Relaxed surfaces of SiPN3 (Pmn21)

Miller indices refer to the conventional cell with roughly a = 9.1 Å, b = 5.3 Å, c = 4.7 Å. A slab's termination, or an adsorbate's site, needn't be the most stable one. Unless it was free, the lattice is the bulk crystal's, which may come from another functional.

A (110) slab (36 N, 12 P and 12 Si atoms), relaxed in r2SCAN:
60
Lattice="4.6763 0 0 0 10.4738 0 0 0 26.0423" pbc="T T F"
N 1.801 4.654 6.8
N 1.78 9.67 7.045
Si 3.289 9.133 7.343
N 3.535 2.48 7.371
N 3.888 7.661 7.421
P 2.798 3.854 7.719
N 4.202 10.447 8.054
Si 0.894 4.97 8.182
N 3.898 4.988 8.297
P 1.134 10.051 8.42
P 3.444 1.385 8.487
Si 3.275 6.597 8.507
N 1.581 6.456 8.907
N 1.885 0.992 8.977
N 1.678 3.678 9.078
N 1.188 9.032 9.634
N 4.127 1.93 9.907
Si 1.138 2.307 9.87
P 0.946 7.524 9.965
N 4.012 7.062 10.114
Si 3.43 1.535 11.48
N 1.766 2.093 11.488
N 1.696 7.207 11.452
P 3.304 6.764 11.589
N 3.761 0.029 11.897
N 3.583 5.264 11.996
N 4.17 2.765 12.564
N 3.958 7.829 12.645
P 1.078 2.395 12.948
Si 0.967 7.61 13.045
Si 3.305 9.423 12.997
P 3.416 4.164 13.094
N 1.62 9.204 13.397
N 1.832 3.794 13.478
N 1.244 1.295 14.046
N 1.423 6.53 14.146
P 0.966 10.269 14.454
N 4.104 4.466 14.555
Si 1.092 5.024 14.563
N 4.034 9.826 14.59
N 1.674 9.971 15.928
N 1.789 4.629 16.135
P 3.285 9.508 16.077
Si 3.476 4.252 16.173
N 3.526 8.001 16.408
N 4.016 2.881 16.964
N 3.919 0.103 17.135
N 4.223 5.567 17.066
Si 0.937 10.436 17.535
P 1.105 5.174 17.555
P 3.472 6.982 17.623
N 1.56 1.571 17.746
Si 3.232 1.589 17.861
N 1.864 6.585 17.988
P 0.46 2.705 18.323
N 1.549 9.371 18.621
N 1.197 4.079 18.671
Si 0.951 7.9 18.699
N 4.118 7.363 18.998
N 4.139 1.905 19.242

A (101) slab (36 N, 12 P and 12 Si atoms), relaxed in r2SCAN with the first 20 atoms held:
60
Lattice="5.2626 0 0 0 10.1919 0 0 0 25.4837" pbc="T T F"
P 3.119 3.301 11.015
P 2.144 8.397 11.015
N 2.002 2.064 11.22
N 3.261 7.16 11.22
N 4.568 2.666 11.431
N 0.695 7.762 11.431
N 2.686 4.543 11.872
N 2.577 9.639 11.872
P 2.144 0.864 12.388
P 3.119 5.96 12.388
N 0.695 0.893 13.147
Si 4.817 2.229 13.099
N 4.568 5.989 13.147
Si 0.446 7.325 13.099
N 3.261 1.413 13.516
N 2.002 6.509 13.516
N 5.189 3.349 14.183
N 0.073 8.445 14.183
Si 4.817 4.882 14.469
Si 0.446 9.978 14.469
N 2.667 2.054 7.32
N 2.596 7.15 7.32
P 2.254 0.557 7.357
N 1.849 4.607 7.367
P 3.009 5.653 7.357
N 3.413 9.703 7.367
N 0.806 0.068 7.46
N 4.457 5.164 7.46
P 2.099 3.261 8.186
P 3.164 8.357 8.186
Si 4.834 4.428 8.918
Si 0.428 9.524 8.918
N 0.67 3.032 8.973
N 4.593 8.128 8.973
N 3.261 3.557 9.408
N 2.002 8.653 9.408
N 0.058 0.354 10.148
N 5.204 5.45 10.148
Si 0.429 1.915 10.27
Si 4.834 7.011 10.27
P 3.104 1.09 15.123
P 2.159 6.186 15.123
N 3.25 4.962 15.391
N 2.012 10.058 15.391
N 4.574 0.596 15.585
N 0.689 5.692 15.585
N 2.477 2.298 16.093
N 2.785 7.394 16.093
P 3.096 3.766 16.556
P 2.166 8.862 16.556
N 4.649 3.68 17.079
N 0.614 8.776 17.079
Si 4.908 0.06 17.24
Si 0.821 2.588 17.227
Si 0.355 5.156 17.24
Si 4.442 7.684 17.227
N 1.78 4.077 17.538
N 3.482 9.173 17.538
N 0.44 1.236 18.047
N 4.822 6.332 18.047
